Relaxed structures: amorphous SiO2/HfO2 with an oxide layer of 75% Be and 25% Al

Each slab has the added oxide between SiO2 below and HfO2 above. Learned potentials melted, quenched and relaxed it. DFT then relaxed only its middle, for up to 12 steps.

A slab (Al2Be6Hf24O105Si24), relaxed in r2SCAN:
161
Lattice="10.5 0 0 0 10.5 0 0 0 28" pbc="T T F"
O 7.487 4.775 5.322
O 4.785 4.361 5.431
O 6.222 2.207 5.594
O 2.153 3.563 5.791
O 9.976 4.324 5.755
O 9.567 6.902 5.787
Si 6.265 3.812 5.88
O 1.538 8.068 6.007
O 0.274 1.742 6.08
Si 8.825 5.439 6.084
O 8.296 1.01 6.247
O 9.984 9.557 6.176
O 6.051 10.086 6.153
Si 0.625 3.317 6.325
Si 3.409 4.463 6.313
O 2.889 5.972 6.335
O 4.306 8.141 6.41
Si 10.488 8.053 6.524
Si 6.728 1.001 6.577
Si 9.77 0.587 6.668
Si 2.859 7.511 6.775
Si 5.507 8.925 7.157
O 6.395 3.799 7.5
O 8.242 5.737 7.571
O 6.797 7.999 7.595
O 3.838 4.085 7.848
O 0.604 3.731 7.879
O 6.477 1.127 8.205
O 0.049 7.833 8.176
O 9.853 0.628 8.275
Si 7.15 6.618 8.388
O 2.609 7.785 8.359
Si 5.287 4.387 8.509
O 4.895 9.647 8.475
O 5.663 5.964 8.576
Si 5.337 0.526 9.194
O 3.896 1.284 9.209
Si 0.341 4.016 9.448
Si 9.913 7.053 9.463
O 1.29 1.368 9.647
O 10.191 5.475 9.564
O 8.261 7.174 9.563
Si 10.179 1.28 9.754
O 9.784 2.861 9.898
Si 2.14 8.102 9.877
O 5.265 3.757 9.959
Si 2.672 0.75 10.128
O 2.469 9.644 10.145
O 1.659 4.08 10.445
O 0.612 7.724 10.444
O 5.891 0.303 10.673
O 3.084 7.257 10.96
O 9.658 0.538 11.118
O 5.611 6.183 11.051
Si 5.424 4.638 11.326
Be 4.669 7.27 11.259
O 2.994 1.208 11.618
Si 2.233 4.419 11.919
O 6.667 3.986 12.04
O 3.874 4.541 12.028
Al 6.143 9.929 12.115
O 5.21 8.372 12.224
Be 2.327 7.125 12.38
O 1.445 5.789 12.535
Si 8.891 0.513 12.611
O 7.783 9.821 12.607
O 8.09 1.857 12.942
Be 6.87 2.774 12.907
O 1.985 3.279 13.045
O 8.924 5.884 13.208
Hf 3.602 1.639 13.373
O 2.837 8.152 13.398
O 4.775 10.373 13.374
Be 10.427 5.836 13.457
O 5.427 2.537 13.641
Si 4.303 8.774 13.558
O 9.949 0.216 13.914
O 6.107 5.745 14.001
Si 7.704 5.563 14.194
O 10.289 3.089 14.428
O 7.635 3.894 14.584
Be 0.917 0.149 14.676
O 2.436 0.566 14.693
Hf 5.072 4.241 14.878
O 0.381 5.71 14.919
O 3.41 2.915 15.042
Hf 1.543 3.858 15.034
O 4.987 8.325 14.957
Si 8.925 3.111 15.217
O 3.321 5.37 15.187
Be 9.354 0.108 15.548
O 8.06 6.195 15.697
O 8.489 1.701 15.891
O 0.378 10.095 16.041
O 8.186 9.929 16.418
O 1.515 2.383 16.538
O 5.339 2.531 16.506
Si 4.999 8.742 16.527
Hf 3.379 1.472 16.623
O 9.235 4.051 16.574
O 5.076 10.397 16.563
O 5.503 5.238 16.67
Hf 10.084 6.016 16.795
O 1.463 4.843 16.942
Hf 2.973 6.27 16.944
Hf 6.803 1 16.964
O 3.568 8.22 17.111
Al 6.993 6.364 17.189
O 1.141 7.347 17.23
O 6.24 7.998 17.285
Hf 1.303 9.363 17.657
O 8.675 7.148 17.809
O 2.686 0.186 18.01
O 3.45 2.754 18.249
Hf 5.258 3.869 18.207
Hf 8.363 9.063 18.221
O 6.97 2.558 18.321
Hf 1.448 3.377 18.338
Hf 8.783 3.423 18.458
O 6.945 5.202 18.646
O 3.554 5.334 18.599
O 10.172 9.875 18.62
O 10.32 2.292 18.684
O 10.24 5.001 18.692
O 6.971 10.475 18.666
O 1.585 3.978 20.349
O 5.088 3.975 20.347
O 8.583 3.977 20.346
O 5.083 9.226 20.347
O 8.584 9.226 20.35
O 1.59 9.228 20.353
O 1.585 1.256 20.545
O 5.083 1.254 20.546
O 8.585 1.253 20.543
O 1.586 6.506 20.544
O 5.086 6.503 20.541
O 8.586 6.505 20.544
Hf 3.334 0.141 20.835
Hf 6.833 0.141 20.831
Hf 10.335 0.143 20.834
Hf 3.335 5.391 20.83
Hf 6.834 5.391 20.83
Hf 10.335 5.393 20.831
Hf 1.585 2.729 21.934
Hf 5.085 2.729 21.934
Hf 8.584 2.729 21.931
Hf 1.587 7.977 21.936
Hf 5.086 7.978 21.932
Hf 8.586 7.978 21.935
O 3.336 4.024 22.305
O 6.835 4.025 22.308
O 10.332 4.025 22.305
O 3.338 9.273 22.311
O 6.832 9.274 22.306
O 10.334 9.274 22.309
O 3.333 1.582 22.36
O 6.835 1.583 22.356
O 10.334 1.584 22.358
O 3.337 6.83 22.356
O 6.836 6.832 22.356
O 10.336 6.832 22.358

A slab (Al2Be6Hf24O105Si24), relaxed in r2SCAN:
161
Lattice="10.5 0 0 0 10.5 0 0 0 28" pbc="T T F"
O 8.751 1.072 5.301
O 0.899 1.515 5.417
O 9.747 3.645 5.508
O 7.981 8.925 5.578
O 6.188 0.344 5.778
O 3.649 1.097 5.832
O 9.071 6.394 5.785
Si 9.928 2.061 5.888
Si 7.746 10.481 6.018
O 7.373 4.471 6.157
Si 8.949 4.845 6.29
Si 2.13 1.106 6.416
Si 8.864 7.868 6.46
O 10.311 8.581 6.539
Si 5.07 1.144 6.631
O 5.533 2.681 6.797
O 1.906 10.106 6.992
Si 6.373 3.944 7.307
O 9.815 1.931 7.517
O 2.064 2.247 7.549
O 8.029 0.079 7.624
O 5.334 5.141 7.648
Si 0.784 9.171 7.676
O 9.45 4.824 7.847
O 8.181 7.773 7.945
O 4.922 0.519 8.131
O 1.421 7.861 8.361
Si 9.256 0.728 8.456
O 7.304 3.575 8.601
O 10.433 10.126 8.688
O 3.167 4.187 8.798
Si 4.35 5.271 8.917
Si 2.384 2.801 9.013
O 3.718 6.763 8.996
Si 8.485 4.576 9.136
Si 7.761 7.452 9.443
Si 2.154 7.049 9.526
Si 4.275 0.53 9.619
O 7.644 5.866 9.555
O 3.118 1.633 9.771
O 1.189 5.791 9.826
O 3.641 9.56 9.781
O 8.847 1.172 9.925
O 1.09 3.178 9.851
O 6.325 7.997 9.98
O 5.16 4.888 10.299
O 9.443 4.301 10.405
O 8.897 8.005 10.439
Si 0.554 4.516 10.576
O 2.183 7.846 10.954
O 4.956 0.884 11.09
Si 3.265 8.991 11.258
Si 9.317 0.963 11.457
Si 6.042 7.901 11.596
O 0.195 1.69 11.837
Si 5.676 4.892 11.857
O 4.576 8.402 11.967
Si 8.755 8.548 11.968
O 9.526 9.962 11.982
O 0.969 4.537 12.147
O 7.032 4.001 12.216
O 6.19 6.407 12.18
O 2.823 10.242 12.2
O 8.106 1.633 12.261
O 7.173 8.817 12.296
Si 3.943 0.927 12.421
O 4.511 4.426 12.812
O 3.058 2.238 12.925
O 9.344 7.521 12.998
Si 7.873 2.958 13.113
Hf 0.982 2.797 13.183
O 4.948 0.605 13.639
Be 3.74 3.611 13.806
O 9.327 3.372 13.875
Be 1.932 5.692 13.966
O 3.205 6.636 14.008
Be 10.083 7.6 14.248
O 7.116 2.442 14.46
O 2.194 4.095 14.505
O 0.77 6.619 14.5
O 0.799 1.624 14.889
O 4.594 3.317 15.241
Hf 5.529 1.405 15.274
Si 4.021 6.933 15.31
O 9.743 8.704 15.44
Be 6.936 6.233 15.543
O 7.447 4.816 15.584
O 5.35 6.025 15.596
O 4.418 8.441 15.831
Hf 0.011 0.076 16.033
Hf 8.772 3.214 15.959
Al 1.39 7.307 15.972
O 1.699 9.053 15.974
O 3.611 1.23 16.126
Al 5.804 4.237 16.115
Hf 2.064 2.78 16.277
O 7.366 7.441 16.319
O 8.869 1.163 16.381
O 2.943 6.506 16.55
O 6.155 10.439 16.486
O 0.206 3.75 16.693
O 6.858 2.689 16.877
O 0.11 6.698 16.989
Hf 2.997 10.088 17.017
O 1.424 1.001 17.292
Hf 9.029 8.02 17.341
Hf 5.817 8.364 17.387
O 2.626 3.862 17.847
O 5.421 4.505 17.879
O 10.052 9.682 17.925
Hf 7.331 0.64 18.041
O 8.654 4.317 17.968
O 7.484 9.122 18.249
Hf 10.492 5.24 18.303
Hf 3.581 5.53 18.338
O 4.445 9.536 18.34
O 5.14 6.969 18.738
Hf 7.004 3.567 18.757
O 5.811 1.726 18.934
O 9.092 6.712 18.903
O 2.022 9.515 18.884
O 8.595 1.872 18.967
O 1.83 6.322 18.957
Be 0.555 9.918 19.057
Be 3.429 9.425 19.469
O 3.644 0.149 20.503
O 7.148 0.147 20.503
O 0.143 0.154 20.505
O 0.15 5.404 20.51
O 3.642 5.397 20.507
O 7.144 5.398 20.505
O 0.146 2.682 20.696
O 3.645 2.675 20.7
O 7.147 2.674 20.699
O 0.147 7.93 20.699
O 3.645 7.924 20.701
O 7.147 7.924 20.7
Hf 1.893 1.563 20.985
Hf 5.395 1.561 20.987
Hf 8.897 1.562 20.988
Hf 1.895 6.811 20.994
Hf 5.395 6.811 20.99
Hf 8.898 6.813 20.989
Hf 0.146 4.148 22.091
Hf 3.645 4.146 22.09
Hf 7.146 4.146 22.088
Hf 0.147 9.4 22.089
Hf 3.646 9.397 22.087
Hf 7.147 9.397 22.088
O 1.894 0.192 22.458
O 5.395 0.19 22.459
O 8.894 0.19 22.463
O 1.894 2.998 22.514
O 5.396 2.998 22.513
O 8.898 2.998 22.516
O 1.896 5.441 22.47
O 5.394 5.439 22.463
O 8.893 5.44 22.46
O 5.396 8.249 22.514
O 8.897 8.249 22.516
O 1.896 8.251 22.517

A slab (Al2Be6Hf24O105Si24), relaxed in r2SCAN:
161
Lattice="10.5 0 0 0 10.5 0 0 0 29" pbc="T T F"
O 8.5 3.417 5.369
O 6.526 1.433 5.888
Si 7.221 2.867 6.289
O 3.839 0.305 6.457
O 5.876 3.805 6.502
Si 9.366 3.855 6.759
Si 5.399 0.698 6.854
O 9.153 5.465 6.911
O 0.466 3.497 6.979
O 6.089 9.77 7.122
O 1.533 9.385 7.309
Si 2.679 0.043 7.605
O 8.234 2.994 7.641
O 3.312 3.668 7.602
O 7.688 7.738 7.699
O 1.906 1.447 7.837
Si 4.943 3.433 7.813
Si 1.785 3.06 7.904
O 5.182 1.82 8.044
Si 8.811 6.591 8.032
O 10.291 7.312 8.224
Si 6.584 8.789 8.289
Si 1.046 8.331 8.487
O 2.461 7.602 8.931
O 5.242 8.067 8.912
O 5.672 4.279 8.992
O 3.459 9.999 8.951
O 8.081 5.749 9.23
O 7.314 9.8 9.338
O 1.367 3.552 9.4
Si 3.756 8.474 9.483
O 0.505 9.265 9.701
Si 6.947 4.797 9.916
O 7.641 3.514 10.655
O 2.893 5.457 10.737
Si 7.717 10.075 10.827
Si 1.842 4.189 10.851
O 8.451 1.022 10.957
O 6.381 5.742 11.108
O 3.639 8.097 11.062
Si 10.322 8.804 11.122
O 0.021 7.195 11.162
O 8.702 8.883 11.192
O 6.292 9.993 11.584
Si 7.999 2.382 11.73
O 0.545 4.747 11.658
Si 3.224 6.691 11.786
O 2.514 3.117 11.889
O 4.316 1.302 12.027
O 5.005 3.871 12.148
Si 0.47 6.217 12.342
O 0.309 9.595 12.414
Si 5.655 5.314 12.487
Si 5.671 0.59 12.555
Si 3.927 2.772 12.593
O 6.745 1.822 12.672
O 4.455 6.36 12.775
O 1.947 6.753 12.788
O 8.958 2.776 12.967
Be 9.889 10.267 13.378
O 10.008 6.253 13.634
O 6.576 5.288 13.787
O 8.36 10.262 13.83
O 5.413 10.429 13.972
O 4.03 2.731 14.251
O 10.448 0.869 14.361
O 2.489 0.211 14.552
Hf 8.328 1.729 14.556
O 6.819 8.081 14.934
Be 7.983 9.141 14.881
Al 4.083 10.38 14.988
Al 6.936 6.287 15.127
Si 9.803 6.629 15.192
Si 1.167 0.559 15.328
O 6.548 2.297 15.325
O 9.528 8.282 15.289
Si 5.003 2.596 15.568
Be 5.478 7.998 15.667
O 8.487 5.927 15.779
O 4.209 8.848 15.871
O 0.613 6.257 16.058
O 4.462 1.117 16.272
O 9.132 2.268 16.262
O 5.495 6.532 16.257
O 0.838 9.729 16.311
O 8.305 9.988 16.411
O 1.262 1.663 16.554
O 4.764 3.781 16.631
Be 0.012 2.656 16.674
Si 9.779 9.27 16.687
Be 3.114 8.376 16.834
O 2.876 7.056 17.564
O 0.255 3.818 17.654
Hf 4.668 5.459 17.724
O 9.873 8.133 17.845
Hf 1.079 5.72 17.87
O 2.908 9.514 17.951
O 6.264 9.512 17.997
O 9.893 0.074 18.103
Hf 4.64 0.279 18.132
O 2.797 4.612 18.14
Hf 7.932 0.419 18.299
O 6.613 4.941 18.359
Hf 1.314 0.444 18.456
O 6.073 1.565 18.63
O 3.215 1.469 18.87
O 9.653 5.702 18.852
Be 7.961 5.613 19.026
O 8.379 2.19 19.214
O 4.725 7.057 19.347
Hf 6.521 3.307 19.546
Hf 9.913 3.527 19.484
Hf 2.876 8.153 19.548
O 0.869 2.029 19.561
Hf 2.695 3.249 19.602
O 1.218 7.024 19.597
O 7.784 7.045 19.642
Hf 6.268 8.342 19.636
Hf 9.76 7.644 19.7
O 4.62 4.032 19.967
O 1.302 9.621 20.02
O 4.578 9.643 20.045
O 8.025 9.689 19.969
O 1.142 4.479 20.151
O 8.112 4.46 20.186
O 2.868 3.21 21.715
O 6.365 3.214 21.717
O 9.871 3.218 21.713
O 2.87 8.462 21.706
O 6.369 8.465 21.71
O 9.869 8.467 21.714
O 2.871 0.489 21.908
O 6.371 0.493 21.903
O 9.871 0.494 21.9
O 2.869 5.736 21.902
O 6.371 5.74 21.904
O 9.868 5.744 21.911
Hf 1.116 4.625 22.197
Hf 4.619 4.621 22.196
Hf 8.12 4.628 22.198
Hf 1.12 9.876 22.192
Hf 4.621 9.875 22.192
Hf 8.121 9.877 22.192
Hf 2.87 1.959 23.299
Hf 6.371 1.959 23.298
Hf 9.871 1.961 23.294
Hf 2.87 7.209 23.289
Hf 6.37 7.212 23.293
Hf 9.87 7.215 23.299
O 1.118 0.811 23.721
O 4.623 0.812 23.72
O 8.121 0.811 23.721
O 1.116 3.253 23.671
O 4.615 3.254 23.675
O 8.122 3.253 23.668
O 1.122 6.063 23.722
O 4.62 6.063 23.716
O 8.117 6.064 23.727
O 1.122 8.504 23.665
O 4.619 8.504 23.664
O 8.119 8.506 23.666

A slab (Al2Be6Hf24O105Si24), relaxed in r2SCAN:
161
Lattice="10.5 0 0 0 10.5 0 0 0 28" pbc="T T F"
O 1.021 2.878 5.443
O 8.848 3.365 5.423
O 9.662 0.844 5.573
O 3.728 3.622 5.608
O 1.872 5.429 5.63
O 8.934 8.699 5.57
O 8.555 5.945 5.652
O 5.6 1.878 5.911
O 6.349 4.383 5.905
Si 10.038 2.383 5.963
Si 2.183 3.877 6.038
Si 7.954 4.515 6.169
O 3.03 7.819 6.257
Si 8.817 10.15 6.305
Si 5.149 3.364 6.357
Si 9.135 7.288 6.372
O 4.617 9.996 6.425
O 7.244 10.468 6.422
O 0.26 7.228 6.549
Si 1.817 6.752 6.585
Si 5.798 0.552 6.802
Si 4.233 8.568 7.092
O 5.679 7.827 7.287
O 10.024 2.492 7.591
O 2.139 3.711 7.659
O 8.223 7.359 7.731
O 8.171 4.303 7.784
O 9.385 9.998 7.806
O 4.959 3.397 7.984
O 2.187 6.271 8.096
O 5.723 0.973 8.384
Si 9.48 3.697 8.533
Si 6.803 7.678 8.456
O 0.044 4.913 8.635
O 3.749 8.803 8.606
O 1.15 9.013 8.604
Si 1.66 4.864 8.692
Si 5.298 2.351 9.143
Si 10.202 9.527 9.088
O 6.409 6.455 9.467
O 6.999 8.957 9.478
Si 2.447 8.848 9.601
O 6.53 2.91 9.957
O 9.142 3.097 9.973
O 9.466 8.423 9.975
O 10.484 0.303 10.064
O 4.017 2.329 10.136
O 2.33 4.476 10.103
O 2.54 10.245 10.439
O 2.141 7.688 10.736
Si 8.074 8.786 10.714
Si 7.794 3.334 10.84
Si 2.821 3.131 10.86
Si 1.251 0.543 11.034
Si 6.844 6.216 11.014
O 1.576 2.124 11.053
O 7.748 4.911 11.16
O 7.666 7.496 11.58
O 8.315 9.996 11.748
O 5.591 6.132 12.021
O 7.753 2.458 12.142
Si 1.653 7.473 12.316
O 3.183 3.56 12.392
O 0.964 0.028 12.541
O 0.123 7.926 12.619
Al 7.698 0.86 12.707
O 1.708 5.814 12.744
O 6.066 0.197 13.067
Be 3.164 4.922 13.317
O 2.705 8.072 13.32
Be 2.363 2.933 13.582
Si 5.591 6.418 13.632
Hf 9.748 9.43 13.664
O 9.128 0.98 13.778
O 10.172 4.259 13.942
O 5.312 8.012 13.911
Be 6.374 9.236 14.02
Al 1.855 0.12 14.12
O 4.472 5.319 14.081
O 3.587 10.225 14.09
Si 4.958 0.591 14.247
Si 0.903 5.276 14.156
O 1.759 1.846 14.398
O 4.662 2.153 14.379
Be 3.746 8.478 14.362
O 7.857 9.098 14.423
O 2.149 4.215 14.47
O 6.891 5.942 14.501
O 7.329 2.966 14.8
Hf 9.228 2.712 14.905
O 0.653 9.681 14.971
O 0.963 6.436 15.237
Hf 5.615 3.637 15.384
O 5.748 10.215 15.374
O 3.416 8 15.941
Be 1.914 7.373 16.046
Hf 2.115 2.87 16.349
O 3.738 4.086 16.333
O 8.933 4.596 16.255
Hf 7.679 6.202 16.337
O 8.345 0.757 16.408
O 8.821 7.967 16.444
O 0.008 2.281 16.517
Hf 7.307 9.549 16.597
O 2.972 1.11 16.666
O 6.278 7.64 16.907
O 6.215 4.951 17.015
O 5.582 2.451 17.119
O 1.353 7.857 17.429
O 1.258 4.25 17.579
Hf 4.491 8.093 17.718
Be 1.828 9.339 17.803
Hf 4.463 1.039 17.95
Hf 9.609 0.984 17.893
O 5.704 9.888 17.907
Hf 9.891 4.359 17.981
Hf 9.968 8.148 18.041
O 0.517 10.056 18.018
Hf 4.574 4.442 18.074
O 8.974 6.236 18.388
O 3.826 6.284 18.432
O 3.209 9.624 18.456
O 8.531 9.67 18.456
O 8.823 2.748 18.565
O 3.425 2.784 18.606
O 9.882 1.001 20.149
O 4.635 1.004 20.168
O 4.633 4.502 20.168
O 9.882 4.496 20.153
O 4.635 7.998 20.167
O 9.883 8.001 20.151
O 7.353 4.498 20.346
O 7.354 7.997 20.343
O 2.107 1 20.355
O 7.354 0.997 20.352
O 2.108 4.496 20.358
O 2.109 8.001 20.357
Hf 8.471 2.748 20.631
Hf 8.473 6.247 20.63
Hf 8.471 9.747 20.63
Hf 3.223 9.751 20.65
Hf 3.225 2.748 20.654
Hf 3.225 6.249 20.651
Hf 0.63 0.997 21.739
Hf 5.889 0.996 21.75
Hf 0.634 4.495 21.74
Hf 5.89 4.497 21.747
Hf 0.634 7.998 21.738
Hf 5.891 7.995 21.745
O 9.84 2.747 22.105
O 4.595 2.752 22.127
O 4.594 6.249 22.127
O 9.841 6.249 22.105
O 4.594 9.751 22.122
O 9.838 9.753 22.104
O 1.782 2.745 22.175
O 7.038 2.749 22.163
O 1.78 6.248 22.167
O 7.039 6.248 22.161
O 1.779 9.748 22.171
O 7.037 9.742 22.164

A slab (Al2Be6Hf24O105Si24), relaxed in r2SCAN:
161
Lattice="10.5 0 0 0 10.5 0 0 0 28" pbc="T T F"
O 0.058 4.29 5.199
O 0.013 8.662 5.191
O 9.067 2.102 5.307
O 8.322 10.027 5.269
O 1.52 6.485 5.441
O 8.272 7.332 5.464
O 2.578 8.879 5.53
O 6.614 1.457 5.588
O 2.605 4.09 5.564
O 8.034 4.657 5.661
Si 9.034 8.709 5.84
Si 8.101 0.973 5.943
Si 9.26 3.594 5.867
Si 1.323 4.971 5.938
Si 1.286 8.006 5.919
O 4.25 2.17 6.048
O 4.821 10.1 5.954
O 4.728 7.453 6.085
Si 5.319 1.043 6.444
O 4.949 4.838 6.386
Si 3.943 8.838 6.38
Si 3.852 3.66 6.476
Si 8.076 6.075 6.468
Si 5.199 6.271 7.09
O 6.773 6.34 7.352
O 9.481 3.463 7.485
O 9.29 6.03 7.549
O 1.049 8.034 7.531
O 9.126 8.83 7.465
O 8.233 0.871 7.566
O 1.112 4.947 7.566
O 5.707 0.946 8.034
O 3.523 3.583 8.036
O 3.565 8.89 7.959
Si 10.117 4.784 8.189
O 4.507 6.543 8.538
Si 10.39 8.672 8.467
Si 7.152 0.854 8.785
O 1.491 1.993 8.813
O 0.217 10.188 8.818
Si 3.984 7.929 9.178
Si 2.719 3.007 9.3
O 7.387 9.944 9.568
Si 0.702 0.907 9.706
O 9.999 4.742 9.777
O 10.189 7.804 9.826
O 7.421 1.96 9.932
O 5.305 8.476 9.895
O 2.349 4.329 10.169
O 3.597 2.091 10.323
O 2.816 7.88 10.271
O 9.987 1.68 10.393
O 7.685 7.497 10.474
Si 6.731 8.796 10.458
O 1.739 0.294 10.764
Si 8.563 1.892 11.13
Si 9.19 7.539 11.055
Si 3.077 0.959 11.367
Si 9.842 4.504 11.373
O 4.293 10.389 11.415
O 8.657 3.456 11.695
Si 2.217 4.652 11.764
O 9.493 6.101 11.873
Si 2.723 7.708 11.897
O 0.71 4.087 12.086
O 2.094 6.243 12.089
O 6.52 9.231 12.068
O 8.33 0.732 12.183
O 9.265 8.509 12.343
O 4.283 7.875 12.461
Si 4.917 9.387 12.494
O 3.392 4.075 12.626
O 1.9 8.801 12.698
Be 8.297 9.822 12.809
O 2.719 1.417 12.852
Be 4.508 3.831 13.544
Al 9.611 6.862 13.713
Be 1.083 9.045 13.933
O 4.615 9.953 13.979
O 5.63 4.748 14.081
O 7.989 7.148 14.31
O 9.732 2.337 14.373
O 9.9 5.285 14.419
O 8.352 9.835 14.411
O 4.629 2.526 14.487
O 0.351 7.801 14.587
Hf 3.117 1.145 14.732
Al 6.7 5.996 14.674
O 1.066 10.431 14.726
Hf 9.75 0.632 15.204
O 2.856 7.195 15.406
Hf 9.197 3.878 15.518
Be 1.29 6.955 15.487
O 5.903 7.307 15.493
Hf 4.375 8.572 15.571
O 7.389 4.85 15.82
Hf 5.821 3.456 15.852
Hf 7.665 8.599 15.91
O 7.513 2.301 16.057
O 2.4 2.328 16.225
O 3.542 10.331 16.255
O 6.018 9.607 16.494
O 4.188 4.559 16.711
O 1.111 6.141 16.82
O 8.844 10.034 16.932
O 10.052 1.711 16.977
O 4.871 2.216 17.247
Hf 3.068 6.142 17.228
Be 3.482 3.201 17.259
O 9.813 4.233 17.352
O 8.823 7.478 17.354
O 4.112 7.966 17.509
Hf 4.79 0.322 17.827
Hf 1.379 1.735 17.887
Hf 8.12 1.796 17.934
Hf 9.912 5.958 18.285
Hf 9.913 9.06 18.438
O 2.414 3.527 18.479
O 0.895 10.312 18.52
O 6.69 0.518 18.621
O 3.103 0.923 18.747
O 7.461 3.493 18.713
O 0.518 7.5 18.94
Be 3.747 8.04 18.97
O 3.051 6.653 19.182
O 8.906 1.237 19.742
O 0.838 1.917 19.948
O 3.802 9.283 19.879
O 0.519 5.094 20.009
O 8.806 6.199 20.152
O 8.978 9.03 20.208
O 5.389 5.413 20.268
O 6.294 8.787 20.35
Hf 2.183 0.236 20.549
Hf 1.897 3.582 20.514
Hf 6.881 3.894 20.535
Hf 7.323 0.133 20.617
O 6.186 1.973 20.69
Hf 1.789 6.843 20.771
O 1.331 8.812 20.886
O 3.21 2.132 21.041
Hf 7.461 7.316 21.297
Hf 9.88 1.818 21.46
O 2.825 5.038 21.52
O 8.514 3.313 21.581
Hf 9.669 5.126 21.677
Hf 4.669 8.953 21.752
Hf 10.053 9.096 21.918
O 7.391 5.389 21.983
O 3.372 7.366 21.978
O 8.703 0.274 22.125
O 0.701 0.368 22.07
Hf 4.796 1.723 22.123
O 0.477 3.506 22.102
Hf 4.679 5.626 22.083
O 5.987 0.034 22.243
O 0.252 6.786 22.163
O 3.474 0.015 22.282
O 5.758 7.339 22.516
O 5.126 3.673 22.597
O 8.52 8.074 22.69

A slab (Al2Be6Hf24O105Si24), relaxed in r2SCAN:
161
Lattice="10.5 0 0 0 10.5 0 0 0 27" pbc="T T F"
O 4.976 3.59 5.01
O 7.311 4.863 5.061
O 5.118 6.359 5.07
O 6.064 8.851 5.122
O 5.819 0.955 5.211
O 8.28 0.032 5.342
O 8.697 2.614 5.316
O 0.345 1.408 5.388
O 3.318 1.573 5.488
Si 5.746 4.946 5.526
O 3.46 8.271 5.725
Si 6.719 10.214 5.747
Si 4.845 2.131 5.762
O 9.864 5.05 5.819
Si 5.002 7.804 5.8
Si 9.296 1.217 5.892
Si 8.514 4.124 5.874
Si 1.825 1.175 6.066
O 1.703 10.051 6.071
O 1.164 7.209 6.277
Si 2.095 8.552 6.552
Si 0.31 5.913 6.851
O 5.679 4.941 7.159
O 5.481 2.404 7.272
O 1.847 2.175 7.354
O 7.958 3.794 7.37
O 5.318 7.782 7.4
O 6.62 9.999 7.384
O 9.252 0.925 7.521
O 1.253 4.799 7.583
Si 6.4 3.652 7.843
O 9.771 6.56 7.876
O 2.117 8.838 8.15
Si 1.799 3.466 8.332
Si 5.643 9.071 8.333
O 8.858 8.914 8.55
O 4.357 10.012 8.651
Si 9.095 0.016 8.843
O 3.218 3.694 9.176
Si 9.526 7.541 9.151
Si 3.136 9.182 9.298
O 0.687 3.063 9.394
O 6.385 3.703 9.426
O 10.48 0.067 9.685
O 3.56 7.723 9.816
O 6.223 8.554 9.751
O 8.028 0.7 9.906
O 8.595 6.689 10.142
O 0.293 8.035 10.095
O 2.325 9.916 10.467
Si 0.745 9.516 10.621
Be 0.092 3.128 10.741
Si 3.332 3.963 10.768
Si 6.394 3.849 11.006
O 3.056 5.501 11.089
Si 3.459 7.034 11.261
Si 8.267 1.396 11.358
O 10.169 4.42 11.392
Si 5.951 8.481 11.376
O 9.838 1.881 11.543
O 4.818 3.675 11.485
O 6.978 5.236 11.533
O 7.173 2.567 11.635
O 2.218 3.093 11.6
Si 8.017 6.493 11.636
O 4.92 7.282 11.87
O 5.416 9.881 11.873
O 7.325 7.906 12.033
O 2.286 7.672 12.182
O 0.557 9.736 12.237
O 8.33 0.405 12.66
O 3.84 1.485 12.711
O 9.074 6.207 12.835
Be 4.41 10.489 12.832
Al 10.237 0.708 12.948
Si 10.124 4.957 12.861
Si 2.455 2.271 12.98
Be 1.946 9.027 13.105
Be 1.553 6.975 13.338
O 1.091 5.555 13.428
O 1.262 1.411 13.556
O 3.293 9.683 13.591
Hf 5.062 2.655 13.993
O 5.88 0.912 14.116
O 10.034 3.899 14.091
O 2.854 3.335 14.186
O 6.482 3.927 14.347
O 1.315 8.102 14.334
Hf 7.696 0.361 14.721
O 9.789 0.485 14.67
Be 3.503 9.347 15.023
Hf 1.181 4.374 15.185
O 7.36 9.104 15.39
O 2.417 5.969 15.751
O 4.685 8.789 15.853
O 4.869 2.712 15.965
Hf 0.699 0.454 16.136
O 7.577 6.008 16.092
O 5.093 5.89 16.177
O 10.423 5.851 16.164
O 2.409 9.73 16.158
O 7.803 1.644 16.295
O 0.239 2.571 16.264
Hf 6.358 4.307 16.276
Hf 1.116 7.543 16.273
Hf 6.431 7.67 16.381
O 10.3 9.152 16.402
O 2.463 3.954 17.261
O 2.05 1.503 17.485
Be 1.225 2.994 17.537
Hf 3.582 5.735 17.456
Hf 3.876 2.306 17.648
Hf 9.074 2.424 17.581
O 7.921 4.088 17.632
Hf 8.986 5.939 17.562
Hf 3.829 9.201 17.639
O 2.575 7.544 17.74
O 7.978 7.875 17.722
Al 9.346 9.044 17.908
O 9.967 0.478 17.983
O 4.778 0.511 18.057
O 5.004 4.085 18.099
O 5.18 7.685 18.108
O 10.487 3.912 18.208
O 10.382 7.503 18.176
O 3.856 2.299 19.759
O 9.107 2.295 19.758
O 3.859 5.792 19.754
O 9.106 5.797 19.754
O 3.856 9.308 19.751
O 9.105 9.307 19.75
O 6.382 2.294 19.948
O 1.129 9.299 19.948
O 1.132 2.297 19.957
O 1.129 5.794 19.951
O 6.38 5.79 19.955
O 6.379 9.293 19.951
Hf 0.013 0.547 20.242
Hf 5.263 0.544 20.24
Hf 0.015 4.044 20.246
Hf 5.263 4.041 20.245
Hf 0.016 7.547 20.238
Hf 5.269 7.542 20.241
Hf 2.6 2.296 21.345
Hf 7.847 2.292 21.34
Hf 2.601 5.794 21.337
Hf 7.851 5.791 21.339
Hf 2.6 9.299 21.335
Hf 7.852 9.296 21.337
O 3.889 0.547 21.713
O 9.138 0.544 21.715
O 3.891 4.046 21.717
O 9.139 4.046 21.714
O 3.893 7.548 21.707
O 9.143 7.548 21.707
O 1.447 0.544 21.769
O 6.696 0.544 21.766
O 1.451 4.048 21.772
O 6.699 4.04 21.77
O 1.454 7.547 21.76
O 6.704 7.542 21.766
